Relaxed structures from a DFT study of Ru on Nb's site in Nb (Im-3m)

They can include metastable forms and reference structures, such as a clean host or a free molecule. Learned potentials proposed many of the starting structures, and made any amorphous part.

A periodic cell (Nb215Ru), relaxed in r2SCAN:
216
Lattice="-9.9131 9.9131 9.9131 9.9131 -9.9131 9.9131 9.9131 9.9131 -9.9131" pbc="T T T"
Nb 8.295 8.295 -8.295
Nb 6.614 6.614 -6.614
Nb 9.913 6.618 -6.618
Nb 6.618 9.913 -6.618
Nb 4.957 4.957 -4.957
Nb 8.259 4.961 -4.961
Nb 11.567 4.961 -4.961
Nb 4.961 8.259 -4.961
Nb 8.264 8.264 -4.971
Nb 4.961 11.567 -4.961
Nb 3.299 3.299 -3.299
Nb 6.604 3.303 -3.303
Nb 9.913 3.305 -3.305
Nb 13.222 3.303 -3.303
Nb 3.303 6.604 -3.303
Nb 6.61 6.61 -3.309
Nb 9.913 6.612 -3.312
Nb 3.305 9.913 -3.305
Nb 6.612 9.913 -3.312
Nb 3.303 13.222 -3.303
Nb 8.26 1.653 -1.653
Nb 11.566 1.653 -1.653
Nb 4.953 4.953 -1.654
Nb 8.259 4.957 -1.654
Nb 11.567 4.957 -1.654
Nb 1.653 8.26 -1.653
Nb 4.957 8.259 -1.654
Nb 8.26 8.26 -1.653
Nb 1.653 11.566 -1.653
Nb 4.957 11.567 -1.654
Nb 1.618 1.618 -1.618
Nb 4.942 1.65 -1.65
Nb 14.884 1.65 -1.65
Nb 1.65 4.942 -1.65
Nb 1.65 14.884 -1.65
Ru 0 0 0
Nb 3.304 0 0
Nb 6.615 0 0
Nb 9.913 0 0
Nb 13.211 0 0
Nb 16.522 0 0
Nb 0 3.304 0
Nb 3.295 3.295 0
Nb 6.601 3.301 0
Nb 9.913 3.305 0
Nb 13.225 3.301 0
Nb 0 6.615 0
Nb 3.301 6.601 0
Nb 6.608 6.608 0
Nb 9.913 6.609 0
Nb 0 9.913 0
Nb 3.305 9.913 0
Nb 6.609 9.913 0
Nb 0 13.211 0
Nb 3.301 13.225 0
Nb 0 16.522 0
Nb 1.618 -1.618 1.618
Nb 4.942 -1.65 1.65
Nb 14.884 -1.65 1.65
Nb -1.618 1.618 1.618
Nb 1.618 1.618 1.618
Nb 4.942 1.65 1.65
Nb 14.884 1.65 1.65
Nb -1.65 4.942 1.65
Nb 1.65 4.942 1.65
Nb -1.65 14.884 1.65
Nb 1.65 14.884 1.65
Nb 8.26 -1.653 1.653
Nb 11.566 -1.653 1.653
Nb 8.26 1.653 1.653
Nb 11.566 1.653 1.653
Nb 4.953 4.953 1.654
Nb 8.259 4.957 1.654
Nb 11.567 4.957 1.654
Nb -1.653 8.26 1.653
Nb 1.653 8.26 1.653
Nb 4.957 8.259 1.654
Nb 8.26 8.26 1.653
Nb -1.653 11.566 1.653
Nb 1.653 11.566 1.653
Nb 4.957 11.567 1.654
Nb 3.299 -3.299 3.299
Nb 6.604 -3.303 3.303
Nb 9.913 -3.305 3.305
Nb 13.222 -3.303 3.303
Nb 0 0 3.304
Nb 3.295 0 3.295
Nb 6.601 0 3.301
Nb 9.913 0 3.305
Nb 13.225 0 3.301
Nb -3.299 3.299 3.299
Nb 0 3.295 3.295
Nb 3.299 3.299 3.299
Nb 6.604 3.303 3.303
Nb 9.913 3.305 3.305
Nb 13.222 3.303 3.303
Nb -3.303 6.604 3.303
Nb 0 6.601 3.301
Nb 3.303 6.604 3.303
Nb 6.61 6.61 3.309
Nb 9.913 6.612 3.312
Nb -3.305 9.913 3.305
Nb 0 9.913 3.305
Nb 3.305 9.913 3.305
Nb 6.612 9.913 3.312
Nb -3.303 13.222 3.303
Nb 0 13.225 3.301
Nb 3.303 13.222 3.303
Nb 1.65 -1.65 4.942
Nb -1.65 1.65 4.942
Nb 1.65 1.65 4.942
Nb 4.957 -4.957 4.957
Nb 8.259 -4.961 4.961
Nb 11.567 -4.961 4.961
Nb 4.953 -1.654 4.953
Nb 8.259 -1.654 4.957
Nb 11.567 -1.654 4.957
Nb 4.953 1.654 4.953
Nb 8.259 1.654 4.957
Nb 11.567 1.654 4.957
Nb -4.957 4.957 4.957
Nb -1.654 4.953 4.953
Nb 1.654 4.953 4.953
Nb 4.957 4.957 4.957
Nb 8.259 4.961 4.961
Nb 11.567 4.961 4.961
Nb -4.961 8.259 4.961
Nb -1.654 8.259 4.957
Nb 1.654 8.259 4.957
Nb 4.961 8.259 4.961
Nb 8.264 8.264 4.971
Nb -4.961 11.567 4.961
Nb -1.654 11.567 4.957
Nb 1.654 11.567 4.957
Nb 4.961 11.567 4.961
Nb 6.614 -6.614 6.614
Nb 9.913 -6.618 6.618
Nb 3.303 -3.303 6.604
Nb 6.61 -3.309 6.61
Nb 9.913 -3.312 6.612
Nb 0 0 6.615
Nb 3.301 0 6.601
Nb 6.608 0 6.608
Nb 9.913 0 6.609
Nb -3.303 3.303 6.604
Nb 0 3.301 6.601
Nb 3.303 3.303 6.604
Nb 6.61 3.309 6.61
Nb 9.913 3.312 6.612
Nb -6.614 6.614 6.614
Nb -3.309 6.61 6.61
Nb 0 6.608 6.608
Nb 3.309 6.61 6.61
Nb 6.614 6.614 6.614
Nb 9.913 6.618 6.618
Nb -6.618 9.913 6.618
Nb -3.312 9.913 6.612
Nb 0 9.913 6.609
Nb 3.312 9.913 6.612
Nb 6.618 9.913 6.618
Nb 8.295 -8.295 8.295
Nb 4.961 -4.961 8.259
Nb 8.264 -4.971 8.264
Nb 1.653 -1.653 8.26
Nb 4.957 -1.654 8.259
Nb 8.26 -1.653 8.26
Nb -1.653 1.653 8.26
Nb 1.653 1.653 8.26
Nb 4.957 1.654 8.259
Nb 8.26 1.653 8.26
Nb -4.961 4.961 8.259
Nb -1.654 4.957 8.259
Nb 1.654 4.957 8.259
Nb 4.961 4.961 8.259
Nb 8.264 4.971 8.264
Nb -8.295 8.295 8.295
Nb -4.971 8.264 8.264
Nb -1.653 8.26 8.26
Nb 1.653 8.26 8.26
Nb 4.971 8.264 8.264
Nb 8.295 8.295 8.295
Nb 6.618 -6.618 9.913
Nb 3.305 -3.305 9.913
Nb 6.612 -3.312 9.913
Nb 0 0 9.913
Nb 3.305 0 9.913
Nb 6.609 0 9.913
Nb -3.305 3.305 9.913
Nb 0 3.305 9.913
Nb 3.305 3.305 9.913
Nb 6.612 3.312 9.913
Nb -6.618 6.618 9.913
Nb -3.312 6.612 9.913
Nb 0 6.609 9.913
Nb 3.312 6.612 9.913
Nb 6.618 6.618 9.913
Nb 4.961 -4.961 11.567
Nb 1.653 -1.653 11.566
Nb 4.957 -1.654 11.567
Nb -1.653 1.653 11.566
Nb 1.653 1.653 11.566
Nb 4.957 1.654 11.567
Nb -4.961 4.961 11.567
Nb -1.654 4.957 11.567
Nb 1.654 4.957 11.567
Nb 4.961 4.961 11.567
Nb 3.303 -3.303 13.222
Nb 0 0 13.211
Nb 3.301 0 13.225
Nb -3.303 3.303 13.222
Nb 0 3.301 13.225
Nb 3.303 3.303 13.222
Nb 1.65 -1.65 14.884
Nb -1.65 1.65 14.884
Nb 1.65 1.65 14.884
Nb 0 0 16.522
